Relaxed structures: I41/amd Mo2N(100) on F-43m AlAs(110)

4 cells of Mo2N(100) on 6 of AlAs(110), with [001] along [1-10]; the film is strained by +1.3% and −0.1% in the plane and −0.4% along its normal. The learned potential PET-MAD placed the film on the substrate, for up to three pairs of terminations. DFT then relaxed up to 6 Å on each side of the interface, with the rest of the substrate held and the rest of the film rigid, and the same atoms of each slab alone.

The interface (54 Al, 54 As, 96 Mo and 48 N atoms), relaxed in r2SCAN+rVV10:
252
Lattice="8.0146 0 0 0 17.0016 0 0 0 43.2" pbc="T T F"
As 2 4.08 7.067
As 6.007 4.08 7.067
As 2 9.747 7.067
As 6.007 9.747 7.067
As 2 15.415 7.067
As 6.007 15.415 7.067
Al 4.004 5.238 7.747
Al 8.011 5.238 7.747
Al 4.004 10.905 7.747
Al 8.011 10.905 7.747
Al 4.004 16.573 7.747
Al 8.011 16.573 7.747
Al 2.004 2.849 9.189
Al 6.012 2.849 9.189
Al 2.004 8.516 9.189
Al 6.012 8.516 9.189
Al 2.004 14.183 9.189
Al 6.012 14.183 9.189
As -0.001 1.425 9.303
As 4.007 1.425 9.303
As -0.001 7.093 9.303
As 4.007 7.093 9.303
As -0.001 12.76 9.303
As 4.007 12.76 9.303
As 2.005 4.222 11.266
As 6.012 4.222 11.266
Al 0.002 5.652 11.306
Al 4.009 5.652 11.306
As 2.005 9.889 11.266
As 6.012 9.889 11.266
Al 0.002 11.32 11.306
Al 4.009 11.32 11.306
As 2.005 15.556 11.266
As 6.012 15.556 11.266
Al 0.002 16.987 11.306
Al 4.009 16.987 11.306
As 0 1.417 13.289
As 4.007 1.417 13.289
Al 2.004 2.834 13.289
Al 6.011 2.834 13.289
As 0 7.084 13.289
As 4.007 7.084 13.289
Al 2.004 8.501 13.289
Al 6.011 8.501 13.289
As 0 12.751 13.289
As 4.007 12.751 13.289
Al 2.004 14.168 13.289
Al 6.011 14.168 13.289
Al 0 0 15.292
Al 4.007 0 15.292
As 2.004 4.25 15.292
As 6.011 4.25 15.292
Al 0 5.667 15.292
Al 4.007 5.667 15.292
As 2.004 9.918 15.292
As 6.011 9.918 15.292
Al 0 11.334 15.292
Al 4.007 11.334 15.292
As 2.004 15.585 15.292
As 6.011 15.585 15.292
As 0 1.417 17.296
As 4.007 1.417 17.296
Al 2.004 2.834 17.296
Al 6.011 2.834 17.296
As 0 7.084 17.296
As 4.007 7.084 17.296
Al 2.004 8.501 17.296
Al 6.011 8.501 17.296
As 0 12.751 17.296
As 4.007 12.751 17.296
Al 2.004 14.168 17.296
Al 6.011 14.168 17.296
As 6.028 4.27 19.247
As 6.06 9.986 19.245
Al 3.917 16.901 19.245
Al 7.969 0.043 19.297
As 1.996 4.24 19.338
Al 4.02 5.613 19.257
Al 0.028 5.678 19.299
Al 4.04 11.393 19.346
As 1.893 15.542 19.28
As 5.995 15.576 19.314
As 2.043 9.928 19.37
Al 0.041 11.397 19.38
Al 5.825 2.691 21.078
Al 6.123 8.497 21.144
As 3.867 1.307 21.217
As 4.196 7.006 21.248
As 7.926 1.485 21.295
As 0.108 7.058 21.336
Al 2.198 8.392 21.298
As 4.075 12.925 21.28
Al 1.975 14.171 21.315
Al 2.011 2.897 21.41
As 0.006 12.673 21.543
Al 6.085 14.457 21.558
Al 7.214 16.651 22.817
As 5.741 9.941 23.099
As 1.561 15.821 23.086
As 5.816 3.767 23.195
Al 7.459 5.619 23.248
Al 0.163 10.859 23.305
Al 4.047 11.679 23.383
Al 3.068 0.692 23.473
As 2.458 4.308 23.59
Al 4.75 6.596 23.598
As 2.459 9.249 23.628
As 4.477 15.217 23.815
N 6.612 0.355 24.469
N 0.4 11.066 25.198
Mo 4.59 8.809 25.326
Mo 6.473 2.429 25.384
N 0.506 2.454 25.393
Mo 4.48 4.595 25.353
Mo 2.672 6.714 25.406
N 0.611 6.776 25.434
Mo 4.769 0.337 25.508
Mo 2.55 2.494 25.468
Mo 0.685 4.618 25.482
Mo 6.492 6.734 25.54
Mo 0.682 8.898 25.474
N 6.636 8.863 25.542
Mo 6.274 11.033 25.514
Mo 2.497 11.058 25.506
N 6.551 13.144 25.458
Mo 0.647 13.166 25.538
Mo 4.431 13.235 25.519
Mo 2.489 15.238 25.492
Mo 6.421 15.297 25.505
Mo 0.372 0.368 25.608
N 6.585 4.595 25.62
N 0.44 15.24 25.576
Mo 0.471 10.997 27.441
N 4.526 0.382 27.527
Mo 0.555 2.505 27.519
N 2.679 2.485 27.528
Mo 4.784 2.497 27.491
Mo 2.458 4.628 27.489
N 4.561 4.601 27.509
Mo 0.482 6.737 27.525
N 2.59 6.744 27.453
Mo 4.681 6.743 27.499
Mo 2.416 8.874 27.458
N 4.5 8.885 27.495
Mo 2.379 13.143 27.521
Mo 6.617 13.104 27.547
Mo 4.738 15.278 27.539
Mo 2.417 0.381 27.619
Mo 6.65 0.376 27.57
Mo 6.696 4.656 27.581
Mo 6.598 8.9 27.555
N 2.61 11.017 27.561
Mo 4.701 11.011 27.569
N 4.494 13.145 27.571
Mo 0.54 15.256 27.605
N 2.654 15.271 27.589
Mo 6.473 6.75 29.65
Mo 0.683 8.881 29.632
N 0.539 11.006 29.607
Mo 6.441 11.005 29.645
Mo 0.671 0.393 29.685
Mo 4.439 0.385 29.69
N 6.542 0.38 29.666
N 0.523 2.511 29.68
Mo 2.621 2.509 29.666
Mo 6.432 2.507 29.655
Mo 0.656 4.64 29.655
Mo 4.459 4.639 29.661
N 6.563 4.622 29.726
Mo 2.659 6.732 29.676
N 0.564 6.761 29.687
Mo 4.499 8.882 29.658
N 6.6 8.884 29.714
Mo 2.632 10.992 29.676
Mo 0.664 13.121 29.679
Mo 4.482 13.103 29.685
N 6.579 13.136 29.694
N 0.516 15.26 29.728
Mo 2.61 15.3 29.684
Mo 6.427 15.258 29.665
Mo 2.584 0.391 31.796
N 4.658 0.376 31.819
Mo 6.745 0.377 31.764
Mo 0.383 2.513 31.765
N 2.466 2.517 31.82
Mo 4.545 2.504 31.794
Mo 2.584 4.641 31.796
N 4.658 4.626 31.819
Mo 6.745 4.628 31.764
Mo 0.383 6.763 31.765
N 2.466 6.768 31.82
Mo 4.545 6.755 31.794
Mo 2.584 8.892 31.796
N 4.658 8.876 31.819
Mo 6.745 8.878 31.764
Mo 0.383 11.013 31.765
N 2.466 11.018 31.82
Mo 4.545 11.005 31.794
Mo 2.584 13.142 31.796
N 4.658 13.127 31.819
Mo 6.745 13.129 31.764
Mo 0.383 15.264 31.765
N 2.466 15.268 31.82
Mo 4.545 15.255 31.794
Mo 0.779 0.382 33.885
N 6.633 0.383 33.854
N 0.489 2.506 33.854
Mo 6.347 2.508 33.885
Mo 0.779 4.632 33.885
N 6.633 4.633 33.854
N 0.489 6.757 33.854
Mo 6.347 6.758 33.885
Mo 0.779 8.883 33.885
N 6.633 8.884 33.854
N 0.489 11.007 33.854
Mo 6.347 11.009 33.885
Mo 0.779 13.133 33.885
N 6.633 13.134 33.854
N 0.489 15.257 33.854
Mo 6.347 15.259 33.885
Mo 4.496 0.385 33.971
Mo 2.63 2.502 33.974
Mo 4.496 4.635 33.971
Mo 2.63 6.753 33.974
Mo 4.496 8.886 33.971
Mo 2.63 11.003 33.974
Mo 4.496 13.136 33.971
Mo 2.63 15.253 33.974
Mo 6.738 0.384 35.843
Mo 0.395 2.512 35.843
Mo 6.738 4.634 35.843
Mo 0.395 6.762 35.843
Mo 6.738 8.885 35.843
Mo 0.395 11.012 35.843
Mo 6.738 13.135 35.843
Mo 0.395 15.263 35.843
Mo 2.62 0.387 35.931
Mo 4.516 2.511 35.93
Mo 2.62 4.637 35.931
Mo 4.516 6.761 35.93
Mo 2.62 8.887 35.931
Mo 4.516 11.012 35.93
Mo 2.62 13.138 35.931
Mo 4.516 15.262 35.93
N 4.728 0.382 36.2
N 2.402 2.508 36.203
N 4.728 4.633 36.2
N 2.402 6.759 36.203
N 4.728 8.883 36.2
N 2.402 11.009 36.203
N 4.728 13.133 36.2
N 2.402 15.259 36.203

The strained slab of I41/amd Mo2N(100) alone (96 Mo and 48 N atoms), relaxed in r2SCAN+rVV10:
144
Lattice="8.0146 0 0 0 17.0016 0 0 0 24" pbc="T T F"
N 6.435 0.381 6.578
N 0.704 2.505 6.578
N 6.435 4.631 6.578
N 0.704 6.755 6.578
N 6.435 8.882 6.578
N 0.704 11.006 6.577
N 6.435 13.132 6.578
N 0.704 15.256 6.578
Mo 0.531 0.38 6.841
Mo 4.39 0.38 6.813
Mo 2.749 2.505 6.813
Mo 6.607 2.505 6.841
Mo 0.531 4.63 6.841
Mo 4.39 4.63 6.813
Mo 2.749 6.756 6.813
Mo 6.607 6.756 6.841
Mo 0.531 8.88 6.841
Mo 4.389 8.881 6.813
Mo 2.748 11.006 6.813
Mo 6.607 11.006 6.841
Mo 0.531 13.131 6.841
Mo 4.389 13.131 6.813
Mo 2.749 15.256 6.813
Mo 6.607 15.256 6.841
N 4.537 0.379 8.803
Mo 6.643 0.381 8.815
Mo 0.495 2.506 8.815
N 2.602 2.507 8.804
N 4.537 4.629 8.803
Mo 6.643 4.631 8.815
Mo 0.495 6.756 8.815
N 2.602 6.757 8.803
N 4.537 8.88 8.803
Mo 6.643 8.881 8.815
Mo 0.495 11.006 8.815
N 2.602 11.008 8.804
N 4.537 13.13 8.803
Mo 6.643 13.132 8.815
Mo 0.495 15.257 8.815
N 2.602 15.258 8.803
Mo 2.398 0.381 8.868
Mo 4.741 2.505 8.867
Mo 2.398 4.631 8.868
Mo 4.741 6.755 8.867
Mo 2.398 8.882 8.867
Mo 4.741 11.005 8.867
Mo 2.398 13.132 8.868
Mo 4.741 15.256 8.867
N 6.606 0.379 10.93
N 0.531 2.506 10.93
N 6.606 4.63 10.93
N 0.531 6.756 10.93
N 6.606 8.88 10.93
N 0.531 11.007 10.93
N 6.606 13.13 10.93
N 0.531 15.257 10.93
Mo 0.701 0.381 10.958
Mo 4.499 0.381 10.974
Mo 2.638 2.505 10.975
Mo 6.436 2.504 10.959
Mo 0.701 4.631 10.958
Mo 4.499 4.631 10.974
Mo 2.638 6.755 10.975
Mo 6.436 6.755 10.959
Mo 0.701 8.882 10.958
Mo 4.499 8.882 10.974
Mo 2.638 11.006 10.975
Mo 6.436 11.005 10.959
Mo 0.701 13.132 10.958
Mo 4.499 13.132 10.974
Mo 2.638 15.256 10.975
Mo 6.436 15.255 10.959
Mo 6.749 0.374 13.038
Mo 0.388 2.51 13.038
Mo 6.749 4.625 13.038
Mo 0.388 6.76 13.038
Mo 6.749 8.875 13.038
Mo 0.388 11.01 13.038
Mo 6.749 13.126 13.038
Mo 0.388 15.261 13.038
Mo 2.589 0.388 13.069
N 4.663 0.373 13.092
N 2.471 2.514 13.093
Mo 4.549 2.501 13.068
Mo 2.589 4.638 13.069
N 4.663 4.623 13.092
N 2.471 6.765 13.093
Mo 4.549 6.752 13.068
Mo 2.589 8.889 13.069
N 4.663 8.873 13.092
N 2.471 11.015 13.093
Mo 4.549 11.002 13.068
Mo 2.589 13.139 13.069
N 4.663 13.124 13.092
N 2.471 15.265 13.093
Mo 4.549 15.252 13.068
N 6.638 0.38 15.128
N 0.494 2.503 15.128
N 6.638 4.63 15.128
N 0.494 6.754 15.128
N 6.638 8.881 15.128
N 0.494 11.004 15.128
N 6.638 13.131 15.128
N 0.494 15.254 15.128
Mo 0.783 0.379 15.158
Mo 4.5 0.382 15.244
Mo 2.634 2.499 15.248
Mo 6.352 2.505 15.158
Mo 0.783 4.629 15.158
Mo 4.5 4.632 15.244
Mo 2.634 6.75 15.248
Mo 6.352 6.755 15.158
Mo 0.783 8.88 15.158
Mo 4.5 8.883 15.244
Mo 2.634 11 15.248
Mo 6.352 11.006 15.158
Mo 0.783 13.13 15.158
Mo 4.5 13.133 15.244
Mo 2.634 15.25 15.248
Mo 6.352 15.256 15.158
Mo 6.742 0.381 17.116
Mo 0.399 2.509 17.116
Mo 6.742 4.631 17.116
Mo 0.399 6.759 17.116
Mo 6.742 8.882 17.116
Mo 0.399 11.009 17.116
Mo 6.742 13.132 17.116
Mo 0.399 15.26 17.116
Mo 2.625 0.384 17.205
Mo 4.521 2.508 17.203
Mo 2.625 4.634 17.205
Mo 4.521 6.758 17.203
Mo 2.625 8.884 17.205
Mo 4.521 11.009 17.203
Mo 2.625 13.135 17.205
Mo 4.521 15.259 17.203
N 4.733 0.379 17.474
N 2.407 2.505 17.477
N 4.733 4.63 17.474
N 2.407 6.756 17.477
N 4.733 8.88 17.474
N 2.407 11.006 17.477
N 4.733 13.13 17.474
N 2.407 15.256 17.477
